Relaxed surfaces of SnGeS4 (C2/m)

Miller indices refer to the conventional cell with roughly a = 11.7 Å, b = 7.8 Å, c = 6.4 Å, beta = 91.5°. A slab's termination, or an adsorbate's site, needn't be the most stable one. Unless it was free, the lattice is the bulk crystal's, which may come from another functional.

A (001) slab (4 Ge, 16 S and 4 Sn atoms), relaxed in r2SCAN+rVV10:
24
Lattice="6.9981 0 0 -2.7025 6.4552 0 0 0 24.1543" pbc="T T F"
S -0.28 2.608 7.134
S 1.782 5.707 7.134
S -1.768 5.833 7.666
S 3.368 2.416 7.962
Ge 0.074 4.608 7.992
Sn 1.058 1.673 8.998
Sn 3.161 4.834 8.998
Ge 4.158 1.89 10.011
S 0.857 4.087 10.045
S 6.002 0.663 10.329
S 2.442 0.798 10.864
S 4.502 3.895 10.864
S -0.317 2.634 13.29
S 1.743 5.731 13.29
S -1.818 5.866 13.825
S 3.328 2.442 14.109
Ge 0.026 4.639 14.144
Sn 1.024 1.695 15.156
Sn 3.127 4.856 15.156
Ge 4.111 1.921 16.162
S 0.817 4.113 16.193
S 5.953 0.696 16.488
S 2.403 0.822 17.021
S 4.465 3.921 17.021

A (111) slab (6 Ge, 24 S and 6 Sn atoms), relaxed in r2SCAN+rVV10:
36
Lattice="6.9981 0 0 -2.6656 8.8887 0 0 0 26.7863" pbc="T T F"
S -0.231 3.043 7.223
S 3.28 2.39 7.621
S 3.324 8.427 7.89
Sn 0.915 1.07 8.233
S -0.181 8.087 8.422
Ge 4.212 0.607 8.634
Ge 0.105 3.997 9.175
S 1.819 5.368 9.315
S 5.255 5.109 9.749
Sn 3.237 3.446 9.998
S 0.851 2.245 10.436
S 4.478 1.434 10.688
S 4.051 7.829 11.592
S 0.705 7.109 12.062
Sn -1.617 5.863 12.311
S 3.342 4.209 12.569
S -0.23 3.952 13.068
Ge 1.5 5.319 13.187
Ge 4.388 8.691 13.599
S 1.786 1.17 13.719
S 5.212 0.913 14.218
Sn 0.508 8.147 14.475
S -1.814 6.901 14.724
S 1.838 6.181 15.194
S 4.076 3.687 16.098
S 0.705 2.876 16.35
Sn 5.317 1.675 16.789
S 3.299 0.012 17.037
S 4.069 8.642 17.471
Ge 1.452 1.124 17.612
Ge 4.342 4.515 18.152
S -0.928 5.923 18.364
Sn 0.641 4.051 18.553
S 2.565 5.583 18.896
S 5.274 2.731 19.165
S 1.787 2.078 19.563

A (11-1) slab (6 Ge, 24 S and 6 Sn atoms), relaxed in r2SCAN+rVV10:
36
Lattice="6.9981 0 0 2.7395 8.9244 0 0 0 29.2449" pbc="T T F"
S 5.24 7.401 7.163
S 8.739 7.855 7.53
Ge 6.96 7.058 8.553
Sn 3.676 7.452 9.032
S 7.228 4.946 9.219
S 3.609 5.16 10.042
S 6.054 7.946 10.411
S 9.536 8.309 11.079
Sn 5.995 5.507 11.271
S 2.503 2.379 11.576
S 6.059 2.88 11.853
Ge 2.854 6.282 11.881
Ge 4.228 2.197 12.943
S 8.008 5.615 12.948
S 4.571 6.051 13.236
Sn 1.11 3.009 13.523
S 4.592 0.163 13.723
S 0.941 0.562 14.456
S 3.428 3.226 14.789
S 6.775 3.625 15.522
Sn 3.26 0.779 15.722
S 2.537 6.661 16.009
Ge 7.14 1.591 16.302
S 6.099 7.097 16.297
S 5.308 0.908 17.392
Ge 4.255 6.43 17.364
S 1.866 1.409 17.669
Sn 8.112 7.205 17.974
S 4.571 4.403 18.166
S 8.053 4.766 18.834
S 3.5 7.552 19.203
S 6.879 7.766 20.026
Sn 3.433 5.26 20.213
Ge 7.147 5.654 20.692
S 5.368 4.857 21.715
S 1.869 5.312 22.082

A (001) slab (6 Ge, 24 S and 6 Sn atoms), relaxed in r2SCAN+rVV10 with the first 12 atoms held:
36
Lattice="6.9981 0 0 -2.7025 6.4552 0 0 0 30.2908" pbc="T T F"
S -0.316 2.633 13.277
S 1.745 5.73 13.277
S -1.816 5.865 13.814
S 3.334 2.438 14.109
Ge 0.028 4.638 14.13
Sn 1.022 1.696 15.145
Sn 3.126 4.857 15.145
Ge 4.119 1.916 16.161
S 0.814 4.115 16.182
S 5.963 0.689 16.477
S 2.403 0.824 17.014
S 4.464 3.921 17.014
S -0.28 2.608 7.134
S 1.782 5.707 7.134
S -1.768 5.833 7.666
S 3.368 2.416 7.962
Ge 0.074 4.608 7.992
Sn 1.058 1.673 8.998
Sn 3.161 4.834 8.998
Ge 4.158 1.89 10.011
S 0.857 4.087 10.045
S 6.002 0.663 10.329
S 2.442 0.798 10.864
S 4.502 3.895 10.864
S -0.354 2.659 19.426
S 1.706 5.755 19.426
S -1.855 5.891 19.962
S 3.291 2.467 20.245
Ge -0.011 4.664 20.28
Sn 0.987 1.72 21.292
Sn 3.09 4.881 21.292
Ge 4.074 1.946 22.299
S 0.78 4.138 22.329
S 5.916 0.72 22.624
S 2.366 0.847 23.157
S 4.428 3.946 23.157
